Relaxed structures from a DFT study of Hg on Si's site in SiC (P63mc)

They can include metastable forms and reference structures, such as a clean host or a free molecule. Learned potentials proposed many of the starting structures, and made any amorphous part.

A periodic cell (C200HgSi199, net moment 2 μB), relaxed in r2SCAN:
400
Lattice="15.3893 0 0 -7.6947 13.3275 0 0 0 20.1545" pbc="T T T"
Si 0 0 -0.001
Si 12.311 0 -0.001
Si -1.539 2.666 0
Si 1.539 2.665 -0.001
Si 10.772 2.665 -0.001
Si -3.078 5.331 -0.001
Si 0 5.331 -0.001
C 6.155 5.067 1.767
C 4.388 8.129 1.767
C 7.923 8.129 1.767
C -0.001 0.002 1.89
C 3.08 -0.001 1.886
C 9.231 -0.001 1.886
C 12.311 0.002 1.89
C 4.606 2.635 1.883
C 7.705 2.635 1.883
C -1.539 2.666 1.889
C 1.537 2.665 1.89
C 10.774 2.665 1.89
C -3.076 5.33 1.89
C -0.002 5.33 1.89
C 3.076 5.33 1.89
C 9.235 5.33 1.89
C -4.585 8.003 1.883
C -1.539 7.999 1.886
C 1.506 8.003 1.883
C -6.134 10.687 1.883
C -3.074 10.665 1.886
C -0.004 10.665 1.886
C 3.056 10.687 1.883
C 6.155 10.664 1.89
C -1.539 13.323 1.886
Si -0.002 1.778 2.521
Si 3.069 1.768 2.523
Si 6.155 1.768 2.521
Si 9.242 1.768 2.523
Si 12.313 1.778 2.521
Si -1.539 4.44 2.521
Si 1.536 4.441 2.522
Si 4.597 4.411 2.525
Si 7.713 4.411 2.525
Si 10.775 4.441 2.522
Si -3.066 7.105 2.523
Si -0.012 7.105 2.523
Si 3.04 7.108 2.525
Si 9.271 7.108 2.525
Si -4.609 9.778 2.521
Si -1.539 9.775 2.52
Si 1.531 9.778 2.521
Si 4.598 9.806 2.525
Si 7.713 9.806 2.525
Si -3.077 12.439 2.52
Si -0.001 12.439 2.52
Si 6.155 12.443 2.522
Si -6.153 12.451 2.523
Si 3.074 12.451 2.523
Hg 6.155 7.108 2.57
C 0 1.777 4.417
C 3.077 1.776 4.418
C 6.155 1.776 4.416
C 9.234 1.776 4.418
C 12.311 1.777 4.417
C -1.539 4.443 4.417
C 1.54 4.443 4.417
C 4.622 4.443 4.421
C 7.689 4.443 4.421
C 10.771 4.443 4.418
C -3.077 7.108 4.418
C -0.001 7.108 4.418
C 3.08 7.112 4.421
C 9.23 7.112 4.421
C -4.616 9.774 4.416
C -1.539 9.774 4.415
C 1.537 9.774 4.416
C 4.614 9.769 4.421
C 7.696 9.769 4.421
C -6.156 12.44 4.418
C -3.078 12.439 4.415
C 0 12.439 4.415
C 3.077 12.44 4.418
C 6.155 12.438 4.418
C 6.155 7.108 4.7
Si -0.001 0 5.041
Si 3.078 0 5.041
Si 6.155 0 5.04
Si 9.233 0 5.041
Si 12.312 0 5.041
Si -1.539 2.666 5.04
Si 1.539 2.666 5.041
Si 4.618 2.666 5.043
Si 7.693 2.666 5.043
Si 10.772 2.666 5.041
Si -3.079 5.331 5.041
Si 0 5.331 5.041
Si 3.082 5.333 5.042
Si 9.229 5.333 5.042
Si -4.618 7.998 5.043
Si -1.539 7.997 5.041
Si 1.539 7.998 5.043
Si -6.155 10.661 5.043
Si -3.078 10.662 5.04
Si -0.001 10.662 5.04
Si 3.077 10.661 5.043
Si 6.155 10.658 5.042
Si 6.155 5.326 5.1
Si 4.612 7.999 5.1
Si 7.699 7.999 5.1
C 0 0 6.93
C 3.078 0 6.93
C 6.155 0 6.929
C 9.233 0 6.93
C 12.311 0 6.93
C -1.539 2.666 6.929
C 1.539 2.666 6.93
C 4.617 2.662 6.934
C 7.694 2.662 6.934
C 10.772 2.666 6.93
C -3.078 5.331 6.93
C 0 5.331 6.93
C 3.079 5.332 6.933
C 9.232 5.332 6.933
C -4.614 7.999 6.934
C -1.539 7.997 6.93
C 1.536 7.999 6.934
C -6.153 10.663 6.934
C -3.078 10.663 6.929
C -0.001 10.663 6.929
C 3.075 10.663 6.934
C 6.155 10.66 6.933
C 6.155 5.305 6.98
C 4.594 8.01 6.98
C 7.717 8.01 6.98
Si 1.539 0.889 7.559
Si 4.616 0.887 7.561
Si 7.695 0.887 7.561
Si 10.772 0.889 7.559
Si 13.85 0.888 7.559
Si 6.155 3.542 7.584
Si 0 3.554 7.559
Si 3.079 3.554 7.561
Si 9.232 3.554 7.561
Si 12.311 3.554 7.559
Si -1.539 6.22 7.559
Si 1.539 6.221 7.561
Si 4.616 6.219 7.578
Si 7.695 6.219 7.578
Si 10.772 6.221 7.561
Si -3.077 8.885 7.561
Si -0.002 8.885 7.561
Si 3.067 8.892 7.584
Si 6.155 8.886 7.578
Si 9.244 8.892 7.584
Si 4.616 11.55 7.561
Si 7.695 11.55 7.561
Si -4.616 11.552 7.561
Si -1.539 11.551 7.559
Si 1.538 11.552 7.561
C 1.539 0.889 9.455
C 4.616 0.887 9.456
C 7.695 0.887 9.456
C 10.772 0.889 9.455
C 13.85 0.889 9.454
C 6.155 3.544 9.473
C 0 3.554 9.454
C 3.078 3.554 9.457
C 9.233 3.554 9.457
C 12.311 3.554 9.454
C -1.539 6.22 9.455
C 1.538 6.22 9.457
C 4.615 6.219 9.47
C 7.696 6.219 9.47
C 10.772 6.22 9.457
C -3.077 8.886 9.456
C -0.002 8.886 9.456
C 3.069 8.89 9.473
C 6.155 8.887 9.47
C 9.242 8.89 9.473
C -4.616 11.552 9.456
C -1.539 11.551 9.455
C 1.538 11.552 9.456
C 4.616 11.551 9.457
C 7.695 11.551 9.457
Si 0 0 10.077
Si 3.078 0 10.077
Si 6.155 -0.001 10.077
Si 9.233 0 10.077
Si 12.311 0 10.077
Si -1.539 2.666 10.077
Si 1.538 2.666 10.077
Si 4.615 2.662 10.084
Si 7.696 2.662 10.084
Si 10.772 2.666 10.077
Si -3.078 5.331 10.077
Si 0 5.331 10.077
Si 3.076 5.33 10.082
Si 6.155 5.328 10.085
Si 9.235 5.33 10.082
Si -4.613 7.997 10.084
Si -1.539 7.997 10.077
Si 1.535 7.997 10.084
Si 4.614 7.998 10.085
Si 7.697 7.998 10.085
Si -6.154 10.665 10.084
Si -3.078 10.663 10.077
Si -0.001 10.663 10.077
Si 3.075 10.665 10.084
Si 6.155 10.664 10.082
C -0.001 0.001 11.966
C 3.077 0 11.966
C 6.155 0 11.966
C 9.234 0 11.966
C 12.312 0.001 11.966
C -1.539 2.666 11.966
C 1.537 2.665 11.966
C 4.614 2.664 11.971
C 7.697 2.664 11.97
C 10.773 2.665 11.966
C -3.077 5.33 11.966
C -0.001 5.33 11.966
C 3.076 5.33 11.97
C 6.155 5.33 11.972
C 9.235 5.33 11.97
C -4.615 7.996 11.97
C -1.539 7.996 11.966
C 1.536 7.996 11.971
C 4.615 7.997 11.972
C 7.695 7.997 11.972
C -6.156 10.665 11.97
C -3.078 10.662 11.966
C -0.001 10.662 11.966
C 3.077 10.665 11.97
C 6.155 10.664 11.97
Si -0.001 1.778 12.596
Si 3.075 1.776 12.596
Si 6.155 1.776 12.596
Si 9.236 1.776 12.596
Si 12.312 1.778 12.596
Si -1.539 4.442 12.596
Si 1.537 4.442 12.597
Si 4.615 4.442 12.597
Si 7.696 4.442 12.597
Si 10.774 4.442 12.597
Si -3.076 7.107 12.596
Si -0.002 7.107 12.596
Si 3.076 7.108 12.598
Si 6.155 7.108 12.597
Si 9.235 7.108 12.597
Si -4.616 9.774 12.596
Si -1.539 9.773 12.595
Si 1.538 9.774 12.596
Si 4.616 9.775 12.597
Si 7.694 9.775 12.597
Si -6.156 12.442 12.596
Si -3.078 12.439 12.595
Si 0 12.439 12.595
Si 3.078 12.442 12.596
Si 6.155 12.441 12.597
C -0.001 1.778 14.492
C 3.075 1.776 14.49
C 6.155 1.777 14.49
C 9.236 1.776 14.49
C 12.312 1.778 14.492
C -1.539 4.442 14.492
C 1.537 4.442 14.492
C 4.615 4.442 14.491
C 7.696 4.442 14.491
C 10.774 4.442 14.492
C -3.076 7.106 14.49
C -0.003 7.106 14.49
C 3.076 7.107 14.491
C 6.155 7.108 14.491
C 9.235 7.107 14.491
C -4.617 9.774 14.49
C -1.539 9.773 14.491
C 1.538 9.774 14.49
C 4.616 9.775 14.491
C 7.694 9.775 14.491
C -6.157 12.442 14.49
C -3.079 12.44 14.491
C 0 12.44 14.491
C 3.078 12.442 14.49
C 6.155 12.441 14.492
Si -0.001 0.001 15.115
Si 3.077 0.001 15.113
Si 6.155 0 15.112
Si 9.234 0.001 15.113
Si 12.311 0.001 15.115
Si -1.539 2.666 15.115
Si 1.537 2.665 15.115
Si 4.613 2.664 15.108
Si 7.697 2.664 15.108
Si 10.773 2.665 15.115
Si -3.077 5.33 15.115
Si -0.001 5.33 15.115
Si 3.076 5.33 15.112
Si 6.155 5.331 15.11
Si 9.235 5.33 15.112
Si -4.614 7.995 15.108
Si -1.539 7.996 15.113
Si 1.535 7.995 15.108
Si 4.616 7.997 15.11
Si 7.695 7.997 15.11
Si -6.156 10.666 15.108
Si -3.078 10.662 15.112
Si -0.001 10.662 15.112
Si 3.077 10.666 15.108
Si 6.155 10.664 15.112
C -0.001 0.001 17.004
C 3.077 0.001 17.001
C 6.155 -0.001 17.001
C 9.234 0.001 17.001
C 12.311 0.001 17.004
C -1.539 2.666 17.005
C 1.538 2.665 17.004
C 4.611 2.661 16.993
C 7.699 2.661 16.993
C 10.773 2.665 17.004
C -3.077 5.331 17.004
C -0.001 5.331 17.004
C 3.075 5.33 17
C 6.155 5.328 16.997
C 9.236 5.33 17
C -4.611 7.994 16.993
C -1.539 7.996 17.001
C 1.532 7.994 16.993
C 4.614 7.998 16.997
C 7.697 7.998 16.997
C -6.155 10.669 16.993
C -3.078 10.663 17.001
C -0.001 10.663 17.001
C 3.076 10.669 16.993
C 6.155 10.665 17
Si 1.539 0.889 17.634
Si 4.616 0.887 17.629
Si 7.695 0.887 17.629
Si 10.772 0.889 17.634
Si 13.85 0.889 17.635
Si 6.155 3.541 17.611
Si -0.001 3.554 17.635
Si 3.077 3.553 17.631
Si 9.234 3.553 17.631
Si 12.311 3.554 17.635
Si -1.539 6.22 17.634
Si 1.538 6.22 17.631
Si 4.614 6.218 17.623
Si 7.697 6.218 17.623
Si 10.773 6.22 17.631
Si -3.076 8.886 17.629
Si -0.002 8.886 17.629
Si 3.066 8.892 17.611
Si 6.155 8.889 17.623
Si 9.245 8.892 17.611
Si -4.616 11.552 17.629
Si -1.539 11.551 17.631
Si 1.537 11.552 17.629
Si 4.616 11.551 17.631
Si 7.695 11.551 17.631
C 1.539 0.889 19.53
C 4.616 0.884 19.525
C 7.695 0.884 19.525
C 10.772 0.889 19.53
C 13.85 0.888 19.531
C 6.155 3.525 19.49
C 0 3.554 19.531
C 3.078 3.554 19.529
C 9.233 3.554 19.529
C 12.311 3.554 19.531
C -1.539 6.22 19.53
C 1.538 6.221 19.529
C 4.614 6.218 19.518
C 7.697 6.218 19.518
C 10.772 6.221 19.529
C -3.073 8.887 19.525
C -0.005 8.887 19.525
C 3.052 8.9 19.49
C 6.155 8.888 19.518
C 9.259 8.9 19.49
C -4.613 11.554 19.525
C -1.539 11.551 19.527
C 1.535 11.554 19.525
C 4.616 11.551 19.529
C 7.695 11.551 19.529
Si 4.617 2.659 20.144
Si 7.694 2.659 20.144
Si 6.155 5.306 20.101
Si -4.611 8 20.144
Si 1.533 8 20.144
Si 4.595 8.009 20.101
Si 7.716 8.009 20.101
Si -6.15 10.666 20.144
Si 3.072 10.666 20.144
Si 3.078 0 20.151
Si 6.155 -0.001 20.15
Si 9.233 0 20.151
Si 3.079 5.332 20.151
Si 9.232 5.332 20.151
Si -1.539 7.997 20.151
Si -3.077 10.663 20.15
Si -0.002 10.663 20.15
Si 6.155 10.661 20.151

A periodic cell (C200HgSi199, charge -1, net moment 1 μB), relaxed in r2SCAN:
400
Lattice="15.3893 0 0 -7.6947 13.3275 0 0 0 20.1545" pbc="T T T"
Si 0 -0.001 0
Si -1.54 2.664 -0.001
Si 1.539 2.664 -0.001
Si 0 5.33 -0.001
Si 3.079 5.331 -0.001
Si 6.156 5.331 0
Si 9.232 5.331 0
Si 12.31 5.331 -0.001
Si -4.618 7.996 0
Si 4.618 7.996 0
Si 7.694 7.997 0.001
Si -6.156 10.661 0
Si -3.079 10.661 -0.002
Si 3.079 10.661 -0.002
Si 6.156 10.661 0
C 0 -0.001 1.886
C 1.542 2.662 1.883
C 4.624 2.667 1.876
C 7.694 2.666 1.885
C 10.765 2.667 1.876
C 13.847 2.662 1.883
C 0 5.331 1.884
C 3.08 5.331 1.885
C 6.156 5.331 1.888
C 9.232 5.331 1.888
C 12.309 5.331 1.885
C -4.618 7.996 1.889
C -1.543 7.998 1.879
C 1.543 7.998 1.879
C 4.617 7.996 1.889
C 7.694 7.997 1.889
C -6.156 10.661 1.888
C -3.078 10.66 1.885
C 0 10.661 1.885
C 3.078 10.66 1.885
C 6.156 10.661 1.888
C -4.615 13.32 1.876
C -1.538 13.326 1.884
C 1.538 13.326 1.884
C 4.615 13.32 1.876
Si 0 1.777 2.522
Si 3.09 1.769 2.502
Si 6.157 1.776 2.516
Si 9.232 1.776 2.516
Si 12.298 1.769 2.502
Si -1.542 4.44 2.517
Si 1.542 4.44 2.517
Si 4.617 4.44 2.519
Si 7.694 4.442 2.52
Si 10.772 4.44 2.519
Si -3.079 7.107 2.519
Si 0 7.116 2.501
Si 3.078 7.107 2.519
Si 6.156 7.107 2.521
Si 9.233 7.108 2.521
Si -4.617 9.773 2.52
Si -1.54 9.773 2.516
Si 1.539 9.773 2.516
Si 4.617 9.773 2.52
Si 7.694 9.774 2.521
Si -6.156 12.44 2.519
Si -3.077 12.437 2.516
Si 0 12.438 2.517
Si 3.077 12.437 2.516
Si 6.155 12.44 2.519
C 0 1.779 4.411
C 3.106 1.761 4.37
C 6.162 1.774 4.408
C 9.227 1.774 4.408
C 12.283 1.761 4.37
C -1.544 4.441 4.406
C 1.544 4.441 4.406
C 4.618 4.44 4.414
C 7.694 4.441 4.415
C 10.771 4.44 4.414
C -3.079 7.108 4.414
C 0 7.131 4.38
C 3.078 7.108 4.414
C 6.156 7.108 4.416
C 9.233 7.108 4.416
C -4.618 9.774 4.415
C -1.54 9.775 4.41
C 1.539 9.775 4.41
C 4.617 9.774 4.415
C 7.694 9.775 4.416
C -6.155 12.441 4.414
C -3.073 12.433 4.408
C 0 12.436 4.41
C 3.073 12.433 4.408
C 6.154 12.441 4.414
Si 0 0.01 5.041
Si 3.086 0 5.032
Si 12.303 0 5.032
Si 1.57 2.649 5.019
Si 13.818 2.649 5.019
Si 4.623 2.659 5.036
Si 7.694 2.663 5.038
Si 10.765 2.659 5.036
Si -3.077 5.327 5.041
Si 0 5.344 4.996
Si 3.076 5.327 5.041
Si 6.155 5.329 5.04
Si 9.234 5.329 5.04
Si -4.617 7.997 5.04
Si -1.54 7.999 5.033
Si 1.539 7.999 5.033
Si 4.616 7.997 5.04
Si 7.694 7.998 5.039
Si -6.156 10.666 5.04
Si -3.077 10.662 5.037
Si 0 10.661 5.036
Si 3.077 10.662 5.037
Si 6.155 10.666 5.04
Si -1.537 13.325 5.035
Si 1.537 13.325 5.035
C 1.778 2.555 6.821
C 13.61 2.555 6.821
C 0 5.606 6.817
C 0 0.011 6.929
C 4.668 2.665 6.926
C 7.694 2.665 6.927
C 10.721 2.665 6.926
C 3.086 5.329 6.929
C 6.16 5.333 6.929
C 9.229 5.333 6.929
C 12.303 5.329 6.929
C -1.553 8.023 6.925
C 1.552 8.023 6.925
C 4.62 7.999 6.929
C 7.694 7.999 6.928
C 10.768 7.999 6.929
C -6.157 10.664 6.929
C -3.076 10.66 6.926
C 0 10.662 6.925
C 3.075 10.66 6.926
C 6.156 10.664 6.929
C -4.592 13.299 6.923
C -1.533 13.323 6.924
C 1.533 13.323 6.924
C 4.592 13.299 6.923
Si 1.57 0.885 7.548
Si 13.819 0.885 7.548
Si 3.116 3.533 7.549
Si 12.272 3.533 7.549
Si 4.626 0.889 7.554
Si 7.694 0.888 7.555
Si 10.763 0.889 7.554
Hg 0 3.512 7.578
Si 6.171 3.552 7.557
Si 9.217 3.552 7.557
Si -1.561 6.24 7.565
Si 1.56 6.24 7.565
Si 4.619 6.218 7.558
Si 7.694 6.223 7.558
Si 10.77 6.218 7.558
Si -3.086 8.893 7.56
Si 0 8.888 7.558
Si 3.085 8.893 7.56
Si 6.158 8.889 7.558
Si 9.231 8.889 7.558
Si -4.611 11.544 7.558
Si -1.538 11.55 7.556
Si 1.537 11.55 7.556
Si 4.61 11.544 7.558
Si 7.694 11.563 7.557
C 1.543 0.899 9.455
C 4.619 0.889 9.453
C 7.694 0.889 9.454
C 10.769 0.889 9.453
C 13.846 0.899 9.455
C 3.082 3.551 9.456
C 6.159 3.555 9.456
C 9.23 3.555 9.456
C 12.307 3.551 9.456
C -1.537 6.22 9.46
C 1.536 6.22 9.46
C 4.617 6.221 9.456
C 7.694 6.222 9.455
C 10.771 6.221 9.456
C -3.079 8.887 9.456
C 0 8.885 9.455
C 3.079 8.887 9.456
C 6.156 8.888 9.455
C 9.233 8.888 9.455
C -4.616 11.552 9.455
C -1.539 11.551 9.454
C 1.538 11.551 9.454
C 4.616 11.552 9.455
C 7.694 11.557 9.454
C 0 3.564 9.739
Si 0 0.015 10.069
Si 3.075 0.007 10.075
Si 6.155 0.001 10.075
Si 9.234 0.001 10.075
Si 12.314 0.007 10.075
Si -1.541 2.674 10.124
Si 1.54 2.674 10.124
Si 4.615 2.667 10.078
Si 7.694 2.667 10.078
Si 10.774 2.667 10.078
Si -3.075 5.325 10.075
Si 0 5.331 10.13
Si 3.075 5.325 10.075
Si 6.155 5.331 10.076
Si 9.233 5.331 10.076
Si -4.618 7.997 10.077
Si -1.539 7.994 10.08
Si 1.538 7.994 10.08
Si 4.617 7.997 10.077
Si 7.694 7.999 10.076
Si -6.157 10.667 10.075
Si -3.079 10.664 10.077
Si 0 10.662 10.076
Si 3.078 10.664 10.077
Si 6.157 10.667 10.075
C 0 0.005 11.967
C 3.081 0 11.97
C 6.156 0 11.967
C 9.233 0 11.967
C 12.308 0 11.97
C 1.562 2.655 12.015
C 4.62 2.664 11.972
C 7.694 2.665 11.969
C 10.768 2.664 11.972
C 13.827 2.655 12.015
C -3.078 5.331 11.97
C 3.077 5.331 11.97
C 6.155 5.332 11.968
C 9.233 5.332 11.968
C 0 5.361 12.018
C -4.617 7.998 11.968
C -1.539 8.001 11.972
C 1.539 8.001 11.972
C 4.617 7.998 11.968
C 7.694 7.998 11.967
C -6.156 10.665 11.967
C -3.078 10.663 11.968
C 0 10.663 11.968
C 3.077 10.663 11.968
C 6.156 10.665 11.967
Si 0 1.78 12.609
Si 3.087 1.773 12.618
Si 6.156 1.778 12.597
Si 9.232 1.778 12.597
Si 12.302 1.773 12.618
Si -1.539 4.444 12.612
Si 1.538 4.444 12.612
Si 4.615 4.442 12.597
Si 7.694 4.443 12.596
Si 10.773 4.442 12.597
Si -3.077 7.108 12.597
Si 0 7.121 12.621
Si 3.076 7.108 12.597
Si 6.155 7.109 12.596
Si 9.233 7.109 12.596
Si -4.618 9.775 12.595
Si -1.54 9.775 12.597
Si 1.54 9.775 12.597
Si 4.617 9.775 12.595
Si 7.694 9.776 12.595
Si -6.156 12.444 12.595
Si -3.078 12.44 12.596
Si 0 12.44 12.596
Si 3.078 12.44 12.596
Si 6.156 12.444 12.595
C 0 1.776 14.506
C 3.086 1.773 14.51
C 6.157 1.777 14.495
C 9.232 1.777 14.495
C 12.303 1.773 14.51
C -1.541 4.445 14.507
C 1.54 4.445 14.507
C 4.617 4.442 14.495
C 7.694 4.443 14.493
C 10.772 4.442 14.495
C -3.078 7.109 14.495
C 0 7.119 14.512
C 3.077 7.109 14.495
C 6.156 7.109 14.493
C 9.233 7.109 14.493
C -4.617 9.775 14.493
C -1.54 9.776 14.494
C 1.539 9.776 14.494
C 4.617 9.775 14.493
C 7.694 9.774 14.492
C -6.155 12.44 14.494
C -3.077 12.439 14.494
C 0 12.439 14.493
C 3.077 12.439 14.494
C 6.155 12.44 14.494
Si 0 0.001 15.118
Si 6.156 0 15.115
Si 9.233 0 15.115
Si 1.541 2.665 15.121
Si 4.62 2.665 15.121
Si 7.694 2.666 15.115
Si 10.769 2.665 15.121
Si 13.848 2.665 15.121
Si -3.079 5.332 15.119
Si 0 5.335 15.122
Si 3.078 5.332 15.119
Si 6.155 5.332 15.115
Si 9.233 5.332 15.115
Si -4.617 7.997 15.115
Si -1.541 8.001 15.122
Si 1.54 8.001 15.122
Si 4.617 7.997 15.115
Si 7.694 7.998 15.114
Si -6.156 10.664 15.114
Si -3.078 10.663 15.115
Si 0 10.663 15.115
Si 3.078 10.663 15.115
Si 6.156 10.664 15.114
Si -4.615 13.326 15.12
Si 4.615 13.326 15.12
C 6.156 0 17.004
C 9.233 0 17.004
C -1.54 2.665 17.01
C 1.54 2.665 17.01
C 4.619 2.667 17.009
C 7.694 2.666 17.004
C 10.77 2.667 17.009
C -3.08 5.332 17.008
C 0 5.332 17.01
C 3.079 5.332 17.008
C 6.156 5.332 17.004
C 9.233 5.332 17.004
C -4.618 7.997 17.005
C -1.541 7.998 17.009
C 1.541 7.998 17.009
C 4.618 7.997 17.005
C 7.694 7.997 17.004
C -6.157 10.662 17.004
C -3.079 10.662 17.004
C 0 10.662 17.004
C 3.078 10.662 17.004
C 6.156 10.662 17.004
C -7.695 13.326 17.007
C -4.617 13.325 17.008
C 4.616 13.325 17.008
Si 1.539 0.888 17.637
Si 4.617 0.888 17.635
Si 7.694 0.889 17.634
Si 10.772 0.888 17.635
Si 13.85 0.888 17.637
Si 0 3.554 17.637
Si 3.078 3.555 17.637
Si 6.157 3.556 17.635
Si 9.232 3.556 17.635
Si 12.31 3.555 17.637
Si -1.54 6.22 17.637
Si 1.539 6.22 17.637
Si 4.618 6.22 17.636
Si 7.694 6.22 17.635
Si 10.771 6.22 17.636
Si -3.08 8.886 17.636
Si 0 8.886 17.636
Si 3.08 8.886 17.636
Si 6.156 8.885 17.635
Si 9.233 8.885 17.635
Si -4.618 11.549 17.635
Si 4.617 11.549 17.635
Si -1.54 11.55 17.634
Si 1.539 11.55 17.634
Si 7.694 11.55 17.636
C 1.539 0.887 19.53
C 4.617 0.888 19.528
C 7.694 0.889 19.529
C 10.771 0.888 19.528
C 13.85 0.887 19.53
C 0 3.553 19.53
C 3.079 3.554 19.53
C 6.158 3.556 19.527
C 9.231 3.556 19.527
C 12.31 3.554 19.53
C -1.54 6.219 19.53
C 1.54 6.219 19.53
C 4.618 6.22 19.531
C 7.694 6.221 19.531
C 10.771 6.22 19.531
C -3.081 8.885 19.529
C 0 8.885 19.529
C 3.08 8.885 19.529
C 6.156 8.885 19.531
C 9.233 8.885 19.531
C -4.618 11.547 19.528
C -1.54 11.55 19.529
C 1.539 11.55 19.529
C 4.617 11.547 19.528
C 7.694 11.549 19.531
Si 4.62 2.667 20.149
Si 10.769 2.667 20.149
Si -1.542 7.997 20.15
Si 1.541 7.997 20.15
Si -4.617 13.324 20.149
Si 4.616 13.324 20.149
Si 6.156 0 20.152
Si 9.233 0 20.152
Si 7.694 2.667 20.152
Si 0 10.661 20.152
